Relaxed point defects in BaSrSeTe (R3m)

Each is one defect in a periodic cell, named by the atoms that it adds and removes. Nearby atoms may have rearranged, and its site needn't be the most stable one. Unless it was free, the lattice is the bulk crystal's, which may come from another functional.

Te in place of one Ba atom (Ba11Se12Sr12Te13, charge -1, atomic moments summing to 0.6 μB), loosely relaxed in r2SCAN:
48
Lattice="-9.4203 2.7194 -7.7299 -2.3551 -9.5179 -7.7299 -11.7753 1.3597 7.7299" pbc="T T T"
Sr -11.838 -4.105 -11.362
Se -11.807 -6.818 -9.604
Se -7.096 -6.81 -9.638
Se -14.145 -2.727 -9.602
Se -9.447 -2.741 -9.637
Ba -9.452 -5.457 -7.753
Ba -11.726 -1.258 -7.752
Ba -18.944 -5.418 -7.727
Ba -14.169 -5.441 -7.721
Ba -16.496 -1.367 -7.723
Ba -4.772 -5.491 -7.638
Ba -7.14 -1.394 -7.636
Te -9.399 -8.199 -5.6
Te -16.522 -4.106 -5.56
Te -11.799 -4.036 -5.601
Te -14.122 0.003 -5.591
Te -4.732 -8.169 -5.528
Te -21.228 -4.097 -5.484
Te -7.135 -4.123 -5.547
Te -9.44 -0.013 -5.526
Sr -11.67 -6.733 -3.74
Sr -14.148 -2.647 -3.671
Sr -16.429 1.308 -3.673
Sr -11.75 1.374 -3.656
Sr -16.516 -6.871 -3.588
Sr -7.047 -6.839 -3.618
Sr -18.836 -2.717 -3.599
Sr -9.445 -2.685 -3.618
Sr -4.761 -2.749 -3.643
Sr -7.117 1.317 -3.634
Se -14.298 -5.229 -1.954
Se -2.506 -1.447 -2.043
Se -18.742 2.461 -1.953
Se -9.385 -5.42 -1.936
Se -16.507 -1.374 -1.889
Se -11.815 -1.383 -1.88
Se -7.08 -1.369 -1.872
Se -14.171 2.697 -1.877
Te -13.163 -7.612 -0.997
Ba -11.81 -4.178 0
Ba -14.16 -0.018 0.02
Ba -9.441 -0.034 0.008
Ba -4.599 -0.01 -0.022
Te -16.516 1.361 2.149
Te -14.144 -2.749 2.153
Te -9.461 -2.738 2.168
Te -11.762 1.365 2.192
Sr -11.853 -1.352 4.142

Te in place of one Ba atom (Ba11Se12Sr12Te13, charge -3, atomic moments summing to 0.6 μB), relaxed in r2SCAN:
48
Lattice="-9.4203 2.7194 -7.7299 -2.3551 -9.5179 -7.7299 -11.7753 1.3597 7.7299" pbc="T T T"
Sr -11.804 -4.099 -11.347
Se -11.814 -6.82 -9.578
Se -7.04 -6.813 -9.586
Se -14.154 -2.731 -9.606
Se -9.418 -2.688 -9.585
Ba -9.435 -5.447 -7.76
Ba -11.699 -1.274 -7.753
Ba -4.698 -5.485 -7.668
Ba -19.207 -5.44 -7.734
Ba -14.204 -5.439 -7.721
Ba -7.099 -1.312 -7.672
Te -14.08 0.021 -5.686
Te -9.427 -8.175 -5.62
Te -16.574 -4.115 -5.637
Te -11.797 -4.087 -5.614
Te -7.124 -4.109 -5.57
Te -4.745 -8.145 -5.49
Te -9.428 -0.033 -5.486
Te -21.1 -4.019 -5.206
Sr -16.363 1.266 -3.75
Sr -14.156 -2.577 -3.743
Sr -11.744 1.379 -3.65
Sr -11.826 -6.843 -3.606
Sr -7.091 -6.842 -3.616
Sr -4.768 -2.752 -3.649
Sr -18.758 -2.673 -3.56
Sr -9.476 -2.721 -3.615
Sr -7.095 1.348 -3.616
Sr -16.389 -6.832 -3.508
Se -14.378 -4.96 -2.128
Se -18.542 2.277 -2.149
Se -2.548 -1.476 -2.034
Se -9.417 -5.442 -1.95
Se -11.816 -1.369 -1.897
Se -7.088 -1.376 -1.874
Se -16.461 -1.34 -1.875
Se -14.156 2.691 -1.898
Te -13.272 -7.679 -0.887
Ba -11.964 -4.401 -0.009
Ba -7.121 -4.114 -0.009
Ba -9.456 -0.065 0.008
Ba -14.163 -0.016 0.008
Ba -4.593 0.019 -0.026
Te -9.491 -2.779 2.09
Te -11.792 1.347 2.135
Te -14.112 -2.726 2.191
Te -16.479 1.379 2.194
Sr -11.756 -1.267 4.213

Te in place of one Sr atom (Ba12Se12Sr11Te13, charge +2), loosely relaxed in r2SCAN:
48
Lattice="-9.4203 2.7194 -7.7299 -2.3551 -9.5179 -7.7299 -11.7753 1.3597 7.7299" pbc="T T T"
Sr -11.775 -4.082 -11.403
Se -11.774 -6.801 -9.647
Se -7.065 -6.806 -9.636
Se -14.127 -2.719 -9.643
Se -9.424 -2.718 -9.635
Ba -18.844 -5.429 -7.757
Ba -14.151 -5.431 -7.798
Ba -9.401 -5.43 -7.8
Ba -11.779 -1.349 -7.774
Te -4.742 -8.161 -5.606
Te -21.198 -4.083 -5.59
Te -16.47 -4.084 -5.596
Te -7.07 -4.091 -5.607
Te -14.137 -0.009 -5.605
Te -9.433 -0.033 -5.608
Te -9.628 -8.04 -5.393
Te -11.774 -4.323 -5.396
Te -11.774 -6.806 -3.76
Sr -18.838 -2.721 -3.667
Sr -4.705 -2.719 -3.67
Sr -11.768 1.36 -3.667
Sr -7.065 1.357 -3.673
Sr -16.52 -6.771 -3.625
Sr -7.027 -6.781 -3.629
Sr -14.161 -2.7 -3.63
Sr -9.383 -2.703 -3.631
Sr -16.479 1.317 -3.63
Se -14.025 -5.497 -2.041
Se -9.513 -5.497 -2.038
Se -18.835 2.849 -2.049
Se -16.468 -1.352 -1.902
Se -11.776 -1.352 -1.931
Se -7.061 -1.361 -1.915
Se -2.368 -1.369 -1.911
Se -14.121 2.71 -1.93
Ba -9.421 -0.029 -0.069
Ba -14.122 -8.155 -0.022
Ba -16.476 -4.078 0.001
Ba -11.768 -4.094 -0.03
Ba -7.074 -4.087 -0.009
Ba -18.831 -0.002 0.002
Ba -14.127 0 -0.038
Ba -4.7 -0.014 -0.045
Te -14.102 -2.691 2.127
Te -9.416 -2.71 2.134
Te -16.444 1.366 2.127
Te -11.559 1.479 2.342
Sr -11.768 -1.408 4.103

Te in place of one Sr atom (Ba12Se12Sr11Te13, charge -2), relaxed in r2SCAN:
48
Lattice="-9.4203 2.7194 -7.7299 -2.3551 -9.5179 -7.7299 -11.7753 1.3597 7.7299" pbc="T T T"
Sr -11.744 -4.036 -11.377
Se -11.753 -6.786 -9.68
Se -7.044 -6.776 -9.685
Se -14.07 -2.686 -9.694
Se -9.385 -2.716 -9.684
Ba -18.959 -5.339 -7.925
Ba -11.715 -1.365 -7.793
Ba -9.453 -5.461 -7.7
Ba -14.117 -5.424 -7.738
Ba -4.766 -5.4 -7.697
Ba -7.057 -1.442 -7.693
Ba -16.373 -1.295 -7.724
Ba -9.51 2.667 -7.584
Te -9.365 -8.183 -5.655
Te -16.516 -4.077 -5.658
Te -11.763 -4.026 -5.655
Te -21.194 -4.078 -5.551
Te -7.063 -4.084 -5.56
Te -14.006 0.059 -5.621
Te -4.728 -8.111 -5.538
Te -9.384 -0.035 -5.542
Sr -14.1 -2.682 -3.76
Sr -16.421 1.355 -3.769
Sr -16.358 -6.807 -3.719
Sr -18.824 -2.713 -3.676
Sr -4.664 -2.693 -3.688
Sr -7.119 -6.786 -3.632
Sr -9.434 -2.771 -3.637
Sr -11.74 1.376 -3.609
Sr -7.016 1.365 -3.648
Te -12.525 -7.271 -2.41
Se -16.501 -1.377 -1.999
Se -11.765 -1.375 -1.969
Se -7.009 -1.323 -1.963
Se -2.338 -1.349 -1.966
Se -14.136 2.733 -1.97
Se -9.12 -5.263 -1.851
Se -14.356 -5.146 -1.93
Se -18.676 2.35 -1.936
Ba -11.747 -4.23 -0.194
Ba -14.177 -0.026 -0.109
Ba -4.684 0.046 -0.061
Ba -9.405 0.005 -0.006
Te -11.873 1.307 1.898
Te -14.077 -2.726 2.095
Te -9.433 -2.75 2.072
Te -16.468 1.411 2.092
Sr -11.713 -1.233 4.013

Te in place of one Sr atom (Ba12Se12Sr11Te13, charge -4), loosely relaxed in r2SCAN:
48
Lattice="-9.4203 2.7194 -7.7299 -2.3551 -9.5179 -7.7299 -11.7753 1.3597 7.7299" pbc="T T T"
Sr -11.747 -4.08 -11.396
Se -11.789 -6.811 -9.659
Se -7.15 -6.78 -9.667
Se -9.444 -2.808 -9.665
Se -14.022 -2.701 -9.682
Ba -19.006 -5.347 -8.033
Ba -11.704 -1.304 -7.784
Ba -9.496 -5.487 -7.672
Ba -14.138 -5.433 -7.713
Ba -4.866 -5.38 -7.624
Ba -7.088 -1.53 -7.625
Ba -16.287 -1.247 -7.632
Te -9.331 -8.244 -5.703
Te -16.552 -4.073 -5.677
Te -11.803 -3.962 -5.705
Te -4.646 -8.169 -5.596
Te -21.185 -4.077 -5.552
Te -9.396 0.057 -5.595
Te -7.145 -4.13 -5.496
Te -14.012 0.064 -5.532
Sr -16.453 -6.761 -3.722
Sr -14.167 -2.784 -3.674
Sr -18.845 -2.726 -3.651
Sr -4.703 -2.716 -3.672
Sr -16.556 1.355 -3.672
Sr -7.048 1.378 -3.668
Sr -7.103 -6.824 -3.631
Sr -9.457 -2.747 -3.634
Sr -11.728 1.384 -3.638
Te -11.762 -6.792 -2.446
Se -16.504 -1.375 -1.955
Se -11.78 -1.354 -1.968
Se -2.333 -1.353 -2.029
Se -6.995 -1.28 -1.951
Se -14.125 2.707 -1.966
Se -14.722 -5.139 -1.879
Se -18.873 2.055 -1.878
Se -8.826 -5.098 -1.841
Ba -13.952 -8.06 -0.31
Ba -11.773 -4.272 -0.302
Ba -14.172 -0.025 -0.078
Ba -4.622 0.029 -0.056
Ba -9.416 -0.014 0.018
Te -11.847 1.315 1.992
Te -9.446 -2.785 2.053
Te -14.119 -2.744 2.103
Te -16.5 1.377 2.098
Sr -11.721 -1.352 4.008

Te in place of one Sr atom (Ba12Se12Sr11Te13, charge +1, atomic moments summing to 0.6 μB), relaxed in r2SCAN:
48
Lattice="-9.4203 2.7194 -7.7299 -2.3551 -9.5179 -7.7299 -11.7753 1.3597 7.7299" pbc="T T T"
Sr -11.762 -4.087 -11.406
Se -14.11 -2.729 -9.652
Se -11.779 -6.801 -9.644
Se -7.101 -6.793 -9.647
Se -9.417 -2.738 -9.631
Ba -9.407 -5.464 -7.76
Ba -18.858 -5.434 -7.791
Ba -14.151 -5.431 -7.798
Ba -11.762 -1.346 -7.79
Ba -4.778 -5.398 -7.665
Te -9.339 -8.218 -5.626
Te -4.699 -8.168 -5.592
Te -21.193 -4.089 -5.607
Te -16.484 -4.086 -5.616
Te -7.118 -4.047 -5.559
Te -14.103 -0.067 -5.607
Te -9.437 -0.008 -5.615
Te -11.797 -4.33 -5.35
Te -11.757 -6.791 -3.814
Sr -7.039 -6.804 -3.667
Sr -18.848 -2.725 -3.665
Sr -4.699 -2.709 -3.665
Sr -16.473 1.321 -3.677
Sr -11.771 1.355 -3.67
Sr -7.064 1.363 -3.672
Sr -16.521 -6.723 -3.583
Sr -14.22 -2.719 -3.578
Sr -9.394 -2.683 -3.605
Se -9.449 -5.472 -2.019
Se -18.812 2.743 -2.02
Se -7.052 -1.357 -1.931
Se -2.326 -1.396 -1.94
Se -16.497 -1.321 -1.897
Se -11.779 -1.341 -1.916
Se -14.113 2.704 -1.923
Se -14.345 -5.316 -1.826
Ba -14.11 -8.1 -0.089
Ba -11.823 -4.12 -0.081
Ba -4.647 -0.038 -0.058
Ba -7.068 -4.086 -0.032
Ba -18.835 0.024 0.001
Ba -14.138 -0.002 -0.036
Ba -9.386 -0.024 -0.042
Te -14.097 -2.679 2.145
Te -9.437 -2.737 2.107
Te -16.432 1.379 2.139
Te -11.546 1.5 2.37
Sr -11.737 -1.416 4.103

Te in place of one Sr atom (Ba12Se12Sr11Te13, charge -1, atomic moments summing to 0.5 μB), relaxed in r2SCAN:
48
Lattice="-9.4203 2.7194 -7.7299 -2.3551 -9.5179 -7.7299 -11.7753 1.3597 7.7299" pbc="T T T"
Sr -11.742 -4.059 -11.395
Se -11.748 -6.786 -9.676
Se -7.058 -6.77 -9.687
Se -14.077 -2.701 -9.698
Se -9.389 -2.731 -9.685
Ba -18.863 -5.368 -7.881
Ba -11.729 -1.369 -7.776
Ba -9.45 -5.458 -7.688
Ba -14.087 -5.396 -7.742
Ba -4.769 -5.404 -7.7
Ba -7.06 -1.434 -7.699
Ba -9.491 2.677 -7.655
Te -9.367 -8.179 -5.635
Te -4.708 -8.124 -5.565
Te -21.187 -4.078 -5.627
Te -16.487 -4.081 -5.633
Te -7.06 -4.083 -5.564
Te -11.765 -4.027 -5.635
Te -9.389 -0.018 -5.565
Te -14.026 0.056 -5.621
Sr -16.404 1.359 -3.752
Sr -16.467 -6.792 -3.67
Sr -18.819 -2.711 -3.679
Sr -14.088 -2.656 -3.749
Sr -4.678 -2.702 -3.676
Sr -7.029 1.374 -3.665
Sr -7.113 -6.79 -3.639
Sr -9.433 -2.771 -3.64
Sr -11.73 1.383 -3.629
Te -12.691 -7.338 -2.742
Se -14.327 -5.177 -1.954
Se -16.469 -1.353 -1.966
Se -2.353 -1.361 -1.961
Se -7.022 -1.327 -1.967
Se -18.708 2.412 -1.956
Se -11.75 -1.336 -1.939
Se -14.095 2.725 -1.939
Se -9.196 -5.314 -1.841
Ba -11.723 -4.139 -0.152
Ba -14.142 -0.008 -0.072
Ba -6.974 -4.03 -0.008
Ba -9.36 0.01 -0.011
Ba -4.692 0.04 -0.048
Te -14.087 -2.722 2.094
Te -9.42 -2.728 2.096
Te -16.463 1.397 2.093
Te -11.778 1.354 2.084
Sr -11.758 -1.352 4.058

Te in place of one Sr atom (Ba12Se12Sr11Te13, charge -3, atomic moments summing to 0.6 μB), relaxed in r2SCAN:
48
Lattice="-9.4203 2.7194 -7.7299 -2.3551 -9.5179 -7.7299 -11.7753 1.3597 7.7299" pbc="T T T"
Sr -11.773 -4.09 -11.395
Se -11.799 -6.814 -9.658
Se -7.14 -6.781 -9.682
Se -9.452 -2.801 -9.677
Se -14.071 -2.712 -9.68
Ba -18.932 -5.411 -7.902
Ba -11.726 -1.306 -7.789
Ba -9.501 -5.485 -7.68
Ba -14.127 -5.443 -7.696
Ba -4.85 -5.402 -7.674
Ba -7.101 -1.508 -7.666
Ba -16.313 -1.256 -7.642
Te -9.323 -8.25 -5.726
Te -16.538 -4.07 -5.654
Te -11.8 -3.957 -5.689
Te -4.652 -8.179 -5.615
Te -21.199 -4.081 -5.567
Te -9.409 0.08 -5.622
Te -7.141 -4.125 -5.515
Te -14.049 0.057 -5.526
Sr -16.485 -6.771 -3.717
Sr -14.158 -2.78 -3.67
Sr -18.859 -2.726 -3.66
Sr -9.46 -2.694 -3.664
Sr -4.71 -2.73 -3.674
Sr -16.571 1.39 -3.666
Sr -7.066 1.37 -3.663
Sr -7.12 -6.841 -3.647
Sr -11.743 1.384 -3.646
Te -11.379 -6.725 -2.52
Se -16.518 -1.371 -1.96
Se -11.786 -1.359 -1.962
Se -7.018 -1.304 -1.956
Se -2.33 -1.35 -2.02
Se -14.133 2.709 -1.953
Se -14.605 -5.232 -1.885
Se -18.939 2.179 -1.876
Se -8.934 -5.106 -1.829
Ba -13.928 -8.041 -0.314
Ba -11.789 -4.232 -0.241
Ba -14.16 -0.025 -0.06
Ba -4.629 0.016 -0.068
Ba -9.427 -0.007 0.026
Te -14.139 -2.764 2.088
Te -9.449 -2.779 2.067
Te -11.843 1.317 2.058
Te -16.515 1.351 2.107
Sr -11.765 -1.391 4.005

Ba in place of one Se atom (Ba13Se11Sr12Te12, charge +2, atomic moments summing to 0.5 μB), relaxed in r2SCAN:
48
Lattice="-9.4203 2.7194 -7.7299 -2.3551 -9.5179 -7.7299 -11.7753 1.3597 7.7299" pbc="T T T"
Sr -11.674 -3.451 -11.406
Ba -11.904 -6.863 -11.131
Se -6.948 -6.814 -9.583
Se -14.086 -2.719 -9.639
Se -9.376 -2.606 -9.584
Ba -18.874 -5.429 -7.731
Ba -14.216 -5.423 -7.657
Ba -9.323 -5.381 -7.666
Ba -11.772 -1.339 -7.663
Te -14.35 -0.126 -5.667
Te -9.422 -8.156 -5.593
Te -16.553 -4.099 -5.563
Te -11.775 -4.081 -5.59
Te -7.026 -4.053 -5.533
Te -4.655 -8.154 -5.415
Te -21.276 -4.121 -5.37
Te -9.39 0.052 -5.409
Sr -11.762 -6.79 -3.658
Sr -12.344 1.031 -3.683
Sr -6.478 1.135 -3.674
Sr -16.39 -6.802 -3.618
Sr -7.103 -6.781 -3.623
Sr -14.185 -2.82 -3.639
Sr -9.426 -2.759 -3.622
Sr -18.819 -2.705 -3.569
Sr -4.686 -2.703 -3.609
Sr -16.601 1.366 -3.64
Se -11.796 -1.464 -1.955
Se -14.232 2.759 -1.956
Se -14.12 -5.465 -1.881
Se -9.464 -5.461 -1.923
Se -16.476 -1.352 -1.902
Se -2.355 -1.358 -1.88
Se -7.043 -1.323 -1.908
Se -18.859 2.745 -1.881
Ba -7.16 -4.134 -0.056
Ba -14.034 0.06 -0.115
Ba -11.786 -4.109 0
Ba -16.443 -4.04 0.027
Ba -18.788 0.022 0.026
Ba -9.453 -0.083 0.072
Ba -4.693 -0.006 0.066
Te -14.087 -2.498 2.058
Te -16.278 1.292 2.058
Te -9.472 -2.767 2.166
Te -11.741 1.382 2.163
Sr -11.731 -1.271 4.111
Ba -11.783 1.358 7.685

Ba in place of one Se atom (Ba13Se11Sr12Te12, charge +4), relaxed in r2SCAN:
48
Lattice="-9.4203 2.7194 -7.7299 -2.3551 -9.5179 -7.7299 -11.7753 1.3597 7.7299" pbc="T T T"
Sr -11.722 -3.349 -11.496
Ba -11.822 -6.793 -11.023
Se -7.079 -6.823 -9.565
Se -14.069 -2.74 -9.637
Se -9.45 -2.716 -9.564
Ba -18.882 -5.443 -7.762
Ba -11.778 -1.334 -7.678
Ba -14.357 -5.269 -7.522
Ba -9.209 -5.318 -7.49
Te -14.42 -0.165 -5.724
Te -9.413 -8.165 -5.603
Te -11.775 -4.069 -5.601
Te -16.641 -4.072 -5.512
Te -6.971 -4.019 -5.489
Te -4.577 -8.206 -5.347
Te -21.327 -4.156 -5.3
Te -9.402 0.153 -5.328
Sr -12.402 0.993 -3.838
Sr -6.428 1.043 -3.757
Sr -11.767 -6.793 -3.674
Sr -16.385 -6.82 -3.638
Sr -7.08 -6.785 -3.617
Sr -14.21 -2.808 -3.631
Sr -9.418 -2.738 -3.615
Sr -4.648 -2.682 -3.594
Sr -16.602 1.337 -3.635
Sr -18.859 -2.728 -3.503
Se -11.717 -1.349 -1.967
Se -14.079 2.773 -1.969
Se -14.134 -5.459 -1.898
Se -9.484 -5.475 -1.947
Se -16.49 -1.356 -1.902
Se -7.05 -1.31 -1.905
Se -2.332 -1.349 -1.891
Se -18.859 2.729 -1.898
Ba -14.031 0.066 -0.17
Ba -7.195 -4.155 -0.108
Ba -11.802 -4.112 -0.032
Ba -16.444 -4.045 0.003
Ba -18.796 0.025 0.005
Ba -4.692 -0.016 0.046
Ba -9.389 -0.282 0.201
Te -14.088 -2.447 1.993
Te -16.241 1.265 2.002
Te -11.695 1.405 2.051
Te -9.492 -2.853 2.216
Sr -11.741 -1.256 4.09
Ba -11.77 1.364 7.666

Ba in place of one Se atom (Ba13Se11Sr12Te12, charge +3, atomic moments summing to 0.2 μB), relaxed in r2SCAN:
48
Lattice="-9.4203 2.7194 -7.7299 -2.3551 -9.5179 -7.7299 -11.7753 1.3597 7.7299" pbc="T T T"
Sr -11.724 -3.384 -11.432
Ba -11.817 -6.811 -11.181
Se -7.032 -6.817 -9.579
Se -14.096 -2.71 -9.632
Se -9.42 -2.678 -9.58
Ba -18.859 -5.443 -7.749
Ba -11.783 -1.341 -7.675
Ba -14.217 -5.354 -7.594
Ba -9.337 -5.39 -7.582
Te -14.395 -0.148 -5.702
Te -9.394 -8.169 -5.554
Te -11.774 -4.049 -5.555
Te -16.578 -4.093 -5.548
Te -7.024 -4.052 -5.522
Te -4.637 -8.178 -5.396
Te -21.276 -4.124 -5.354
Te -9.402 0.083 -5.389
Sr -12.392 1.002 -3.78
Sr -11.765 -6.791 -3.658
Sr -6.447 1.059 -3.7
Sr -16.39 -6.806 -3.626
Sr -7.091 -6.776 -3.608
Sr -14.198 -2.812 -3.63
Sr -9.416 -2.751 -3.608
Sr -4.685 -2.703 -3.604
Sr -16.6 1.351 -3.629
Sr -18.82 -2.706 -3.544
Se -11.741 -1.367 -1.954
Se -14.117 2.757 -1.956
Se -14.129 -5.453 -1.881
Se -9.48 -5.471 -1.929
Se -16.477 -1.352 -1.899
Se -2.35 -1.355 -1.884
Se -7.041 -1.336 -1.901
Se -18.854 2.731 -1.881
Ba -7.19 -4.151 -0.076
Ba -14.036 0.059 -0.125
Ba -11.79 -4.091 -0.018
Ba -16.463 -4.042 0.014
Ba -18.799 0.005 0.014
Ba -9.393 -0.116 0.135
Ba -4.698 -0.013 0.056
Te -14.098 -2.481 2.03
Te -16.269 1.274 2.032
Te -11.728 1.388 2.128
Te -9.478 -2.787 2.183
Sr -11.735 -1.269 4.104
Ba -11.777 1.361 7.659

Ba in place of one Se atom (Ba13Se11Sr12Te12, charge +1, atomic moments summing to 0.3 μB), relaxed in r2SCAN:
48
Lattice="-9.4203 2.7194 -7.7299 -2.3551 -9.5179 -7.7299 -11.7753 1.3597 7.7299" pbc="T T T"
Sr -11.701 -3.441 -11.346
Ba -11.871 -6.844 -11.052
Se -6.931 -6.801 -9.607
Se -14.14 -2.663 -9.646
Se -9.337 -2.568 -9.606
Ba -18.871 -5.429 -7.715
Ba -14.159 -5.415 -7.718
Ba -9.391 -5.423 -7.722
Ba -11.769 -1.361 -7.665
Te -14.352 -0.118 -5.671
Te -16.538 -4.106 -5.565
Te -11.777 -4.073 -5.554
Te -7.044 -4.07 -5.559
Te -9.418 -8.158 -5.549
Te -4.674 -8.17 -5.435
Te -21.285 -4.105 -5.364
Te -9.396 0.046 -5.424
Sr -12.348 1.056 -3.692
Sr -16.389 -6.805 -3.631
Sr -11.759 -6.788 -3.648
Sr -7.099 -6.779 -3.628
Sr -14.186 -2.813 -3.64
Sr -9.413 -2.761 -3.629
Sr -18.808 -2.697 -3.577
Sr -4.693 -2.716 -3.629
Sr -6.511 1.083 -3.617
Sr -16.6 1.361 -3.636
Se -11.781 -1.445 -1.963
Se -14.276 2.758 -1.958
Se -14.123 -5.458 -1.878
Se -9.466 -5.463 -1.915
Se -16.466 -1.354 -1.891
Se -7.008 -1.439 -1.913
Se -2.359 -1.362 -1.885
Se -18.863 2.746 -1.875
Ba -14.014 0.076 -0.107
Ba -16.456 -4.053 0.04
Ba -11.782 -4.101 0.007
Ba -7.163 -4.147 -0.043
Ba -18.793 0.014 0.038
Ba -9.4 -0.04 0.025
Ba -4.725 0.006 0.048
Te -14.088 -2.509 2.052
Te -16.284 1.294 2.065
Te -9.464 -2.753 2.158
Te -11.722 1.393 2.157
Sr -11.729 -1.265 4.099
Ba -11.79 1.354 7.704

Ba in place of one Te atom (Ba13Se12Sr12Te11, charge +2), loosely relaxed in r2SCAN:
48
Lattice="-9.4203 2.7194 -7.7299 -2.3551 -9.5179 -7.7299 -11.7753 1.3597 7.7299" pbc="T T T"
Sr -12.079 -4.065 -11.33
Se -9.39 -2.901 -9.863
Se -7.208 -6.684 -9.841
Se -11.794 -6.81 -9.706
Se -14.224 -2.726 -9.661
Ba -18.833 -5.537 -8.052
Ba -9.468 -5.456 -7.762
Ba -16.55 -1.421 -7.75
Ba -11.808 -1.379 -7.803
Ba -4.665 -5.47 -7.695
Ba -14.194 -5.441 -7.713
Ba -7.072 -1.269 -7.671
Te -4.763 -8.194 -5.656
Te -7.073 -4.065 -5.659
Te -14.171 -0.036 -5.666
Te -9.442 -8.183 -5.63
Te -11.828 -4.086 -5.632
Te -9.503 -0.046 -5.64
Te -16.739 -4.073 -5.541
Ba -20.284 -3.861 -4.9
Sr -11.785 -6.795 -3.668
Sr -7.093 -6.786 -3.734
Sr -9.46 -2.772 -3.709
Sr -14.095 -2.686 -3.685
Sr -4.73 -2.717 -3.682
Sr -11.809 1.339 -3.703
Sr -16.429 1.378 -3.716
Sr -16.524 -6.805 -3.636
Sr -7.282 1.01 -3.528
Sr -18.272 -2.29 -3.115
Se -9.456 -5.457 -1.974
Se -14.213 -5.412 -2.016
Se -18.857 2.626 -2.042
Se -14.092 2.705 -1.986
Se -7.128 -1.476 -1.894
Se -2.383 -1.375 -1.949
Se -11.782 -1.333 -1.949
Se -16.162 -1.164 -1.69
Ba -11.875 -4.053 -0.232
Ba -14.08 -8.138 -0.054
Ba -4.732 -0.028 -0.055
Ba -9.469 -0.066 0.046
Ba -14.012 0.091 0.135
Te -14.11 -2.788 2.149
Te -9.541 -2.951 2.168
Te -11.741 1.388 2.207
Te -16.585 1.53 2.17
Sr -11.81 -1.398 4.071

Ba in place of one Te atom (Ba13Se12Sr12Te11, charge +4), relaxed in r2SCAN:
48
Lattice="-9.4203 2.7194 -7.7299 -2.3551 -9.5179 -7.7299 -11.7753 1.3597 7.7299" pbc="T T T"
Ba -9.317 -5.428 -11.954
Sr -12.311 -3.814 -11.212
Se -11.56 -6.683 -9.968
Se -7.247 -6.703 -9.902
Se -9.413 -2.944 -9.923
Se -14.321 -2.644 -9.547
Ba -18.711 -5.545 -8
Ba -14.15 -5.435 -7.704
Ba -9.426 -5.44 -7.676
Ba -16.588 -1.432 -7.653
Ba -11.807 -1.36 -7.737
Te -4.615 -8.153 -5.672
Te -9.372 0.075 -5.672
Te -9.417 -8.172 -5.626
Te -16.649 -4.133 -5.568
Te -11.794 -4.073 -5.628
Te -7.046 -4.065 -5.64
Te -14.14 -0.01 -5.619
Sr -16.514 -6.811 -3.687
Sr -11.776 -6.798 -3.674
Sr -7.117 -6.772 -3.708
Sr -9.432 -2.787 -3.704
Sr -14.068 -2.693 -3.689
Sr -4.74 -2.739 -3.681
Sr -16.43 1.402 -3.694
Sr -11.751 1.373 -3.739
Sr -7.121 0.73 -3.471
Sr -18.272 -2.379 -3.409
Se -2.422 -1.402 -2
Se -11.722 -1.287 -1.994
Se -14.039 2.733 -1.997
Se -9.486 -5.477 -1.924
Se -14.146 -5.435 -1.944
Se -18.848 2.702 -1.949
Se -7.096 -1.583 -1.805
Se -16.241 -1.217 -1.795
Ba -11.803 -3.91 -0.259
Ba -16.461 -4.076 -0.029
Ba -18.833 0.016 -0.037
Ba -9.428 -0.017 0.027
Ba -4.722 -0.03 -0.004
Ba -14.022 0.066 0.049
Te -14.089 -2.817 2.112
Te -16.563 1.462 2.116
Te -9.534 -2.822 2.151
Te -11.742 1.38 2.166
Sr -11.798 -1.383 4.036
Ba -11.916 1.278 7.452

Ba in place of one Te atom (Ba13Se12Sr12Te11, charge -2), loosely relaxed in r2SCAN:
48
Lattice="-9.4203 2.7194 -7.7299 -2.3551 -9.5179 -7.7299 -11.7753 1.3597 7.7299" pbc="T T T"
Sr -11.921 -3.961 -11.146
Se -11.796 -6.819 -9.614
Se -7.025 -6.822 -9.591
Se -14.174 -2.69 -9.598
Se -9.415 -2.679 -9.595
Ba -18.817 -5.475 -7.93
Ba -9.433 -5.445 -7.776
Ba -14.185 -5.446 -7.697
Ba -16.54 -1.417 -7.719
Ba -11.759 -1.322 -7.693
Te -9.422 -8.169 -5.592
Te -4.578 -8.161 -5.586
Ba -21.281 -4.204 -5.641
Te -16.613 -4.085 -5.561
Te -11.767 -4.065 -5.592
Te -7.065 -4.07 -5.634
Te -14.138 -0.001 -5.59
Te -9.313 0.21 -5.578
Sr -16.54 -6.79 -3.685
Sr -7.037 -6.795 -3.683
Sr -14.156 -2.708 -3.692
Sr -9.392 -2.695 -3.689
Sr -4.726 -2.741 -3.682
Sr -16.49 1.333 -3.679
Sr -11.754 -6.792 -3.62
Sr -11.758 1.391 -3.643
Sr -18.679 -2.645 -3.371
Sr -7.005 1.138 -3.368
Se -18.838 2.645 -2.057
Se -14.177 -5.406 -2.043
Se -9.364 -5.398 -2.049
Se -2.427 -1.403 -1.998
Se -11.758 -1.306 -2.001
Se -14.1 2.709 -1.988
Se -7.063 -1.445 -1.854
Se -16.417 -1.329 -1.876
Ba -11.815 -3.996 -0.238
Ba -16.419 -4.097 0.028
Ba -14.115 0.022 0.032
Ba -9.452 -0.03 0.041
Ba -4.666 -0.006 0.045
Ba -18.82 0.079 0.02
Te -9.524 -2.899 2.155
Te -14.108 -2.775 2.152
Te -16.517 1.413 2.161
Te -11.773 1.355 2.192
Sr -11.796 -1.421 4.052
Ba -11.859 1.322 7.416
